Relaxed surfaces of SiBaK2Te4 (I-42m)

Miller indices refer to the conventional cell with roughly a = 8.3 Å, c = 8.2 Å. A slab's termination, or an adsorbate's site, needn't be the most stable one. Unless it was free, the lattice is the bulk crystal's, which may come from another functional.

A (110) slab (3 Ba, 6 K, 3 Si and 12 Te atoms), relaxed in r2SCAN+rVV10:
24
Lattice="7.1933 0 0 -2.4474 6.7642 0 0 0 33.4654" pbc="T T F"
K -0.402 4.523 8.037
Te 1.674 1.899 8.749
Te 1.462 5.62 10.566
Te 4.933 3.416 10.746
Si 2.394 3.268 10.764
Ba 7.02 0.139 11.002
Te 1.606 2.241 12.981
K 0.099 5.29 13.678
K 4.876 1.976 13.809
Te 3.941 5.708 14.625
Si 0.039 0.136 16.733
Te 2.585 0.086 16.733
Te -0.826 2.534 16.733
Ba 2.404 3.5 16.733
Te 3.941 5.708 18.84
K 4.876 1.976 19.657
K 0.099 5.29 19.787
Te 1.606 2.241 20.484
Ba 7.02 0.139 22.463
Si 2.394 3.268 22.701
Te 4.933 3.416 22.72
Te 1.462 5.62 22.9
Te 1.674 1.899 24.716
K -0.402 4.523 25.428

A (110) slab (3 Ba, 6 K, 3 Si and 12 Te atoms), relaxed in r2SCAN+rVV10 with the first 8 atoms held:
24
Lattice="7.1933 0 0 -2.4474 6.7642 0 0 0 31.3664" pbc="T T F"
Te 1.536 2.19 13.788
K 4.783 1.691 14.634
K -0.037 5.073 14.634
Te 3.909 5.572 15.479
Si 0 0 17.578
Te 6.312 2.398 17.578
Ba 2.373 3.382 17.578
Te 0.108 6.751 17.578
Te 4.681 6.671 8.036
K 5.369 3.127 8.41
K 1.114 6.113 8.41
Te 1.78 2.537 9.498
Ba 0.099 0.141 11.402
Si 2.464 3.512 11.789
Te 5.005 3.478 11.82
Te 1.567 5.889 11.82
Te 3.915 5.581 19.756
K 4.795 1.853 20.518
K 0.111 5.139 20.518
Te 1.437 2.048 21.237
Si 2.26 3.222 23.328
Ba 4.59 6.542 23.316
Te 4.742 3.131 23.704
Te 1.331 5.524 23.704

A (100) slab (3 Ba, 6 K, 3 Si and 12 Te atoms), relaxed in r2SCAN+rVV10 with the first 8 atoms held:
24
Lattice="8.263 0 0 0 8.3276 0 0 0 27.0959" pbc="T T F"
Te 2.675 2.68 12.064
Te 5.588 5.648 12.064
K 0 0 13.548
K 4.132 0 13.548
Ba 0 4.164 13.548
Si 4.132 4.164 13.548
Te 5.588 2.68 15.032
Te 2.675 5.648 15.032
Te 1.614 1.268 7.927
Te 6.649 7.06 7.927
K 0 4.164 8.886
K 4.132 4.164 9.322
Si 0 0 9.399
Ba 4.132 0 9.808
Te 6.926 1.658 10.855
Te 1.337 6.67 10.855
Te 1.337 1.658 16.241
Te 6.926 6.67 16.241
Ba 4.132 0 17.288
Si 0 0 17.697
K 4.132 4.164 17.774
K 0 4.164 18.21
Te 6.649 1.268 19.169
Te 1.614 7.06 19.169

A (101) slab (6 Ba, 12 K, 6 Si and 24 Te atoms), relaxed in r2SCAN+rVV10 with the first 24 atoms held:
48
Lattice="8.3276 0 0 0 11.7314 0 0 0 33.3966" pbc="T T F"
Te 2.68 0.073 12.912
Te 6.843 5.939 12.912
Ba 0 3.001 13.766
K 4.164 3.001 13.766
K 0 8.867 13.766
Ba 4.164 8.867 13.766
Te 6.843 0.064 14.619
Te 2.68 5.929 14.619
Si 0 0.091 16.698
K 4.164 0.091 16.698
Te 1.484 2.171 16.71
Te 5.648 3.877 16.687
K 0 5.957 16.698
Si 4.164 5.957 16.698
Te 5.648 8.036 16.71
Te 1.484 9.743 16.687
Te 6.843 0.119 18.778
Te 2.68 5.984 18.778
K 0 3.047 19.631
Ba 4.164 3.047 19.631
Ba 0 8.913 19.631
K 4.164 8.913 19.631
Te 2.68 0.109 20.484
Te 6.843 5.975 20.484
K 8.227 2.64 8.321
Ba 8.201 9.109 8.622
Te 7.342 5.912 8.678
Te 2.249 11.651 8.764
K 4.393 5.697 10.403
Te 5.428 2.097 10.537
Te 5.428 9.704 10.618
Si 3.938 0.071 10.683
Te 1.6 3.801 10.973
Si 0.169 5.874 10.959
Te 1.72 7.89 11.033
K 8.097 0.118 11.3
K 3.933 5.93 22.097
Si 4.332 0.174 22.438
Te 5.764 2.247 22.424
Te 5.884 9.89 22.363
Si 8.102 5.977 22.714
Te 1.265 8.076 22.779
Te 1.265 3.951 22.86
K 0.229 0.351 22.994
Te 6.413 6.129 24.633
Te 3.178 0.137 24.719
Ba 4.037 8.67 24.774
K 4.063 3.408 25.075

A (321) slab (5 Ba, 10 K, 5 Si and 20 Te atoms), relaxed in r2SCAN+rVV10 with the first 15 atoms held:
40
Lattice="7.1933 0 0 -2.5218 17.9063 0 0 0 26.4376" pbc="T T F"
K 4.783 6.438 11.714
Si -0.074 15.391 11.714
Te 2.48 15.379 11.719
Te 6.357 3.437 11.864
Te 1.536 7.187 12.349
K 2.41 3.244 12.827
Ba 4.746 12.197 12.827
Te 1.491 11.268 13.15
K 0.037 0.05 13.939
Si 2.373 9.003 13.939
Te 4.928 8.991 13.943
Te -0.911 14.955 14.089
Te 3.984 0.799 14.573
Ba 0 5.809 15.051
K 2.336 14.762 15.051
Te 6.381 1.995 7.898
K -1.65 16.814 7.972
Ba 2.828 6.846 8.559
Te -0.632 6.07 8.673
Te 2.622 3.606 9.473
Si 0.092 3.748 9.469
K 2.467 12.823 9.453
Te 3.813 9.792 9.64
Te -0.941 13.689 10.045
K 0.016 9.595 10.317
Ba 4.805 0.797 10.617
Te -0.921 17.677 11.033
Te 3.953 4.837 15.751
Te 0.224 2.575 16.202
Si 4.863 2.497 16.29
K 0.319 11.786 16.3
Te 1.502 8.546 16.366
Te 3.994 12.237 16.794
K 4.786 8.792 17.269
Ba -0.234 17.491 17.256
Si 4.902 14.274 17.782
Te 3.669 16.367 17.816
K 2.037 4.27 18.573
Te -0.035 14.3 18.638
Te 4.333 1.867 18.667
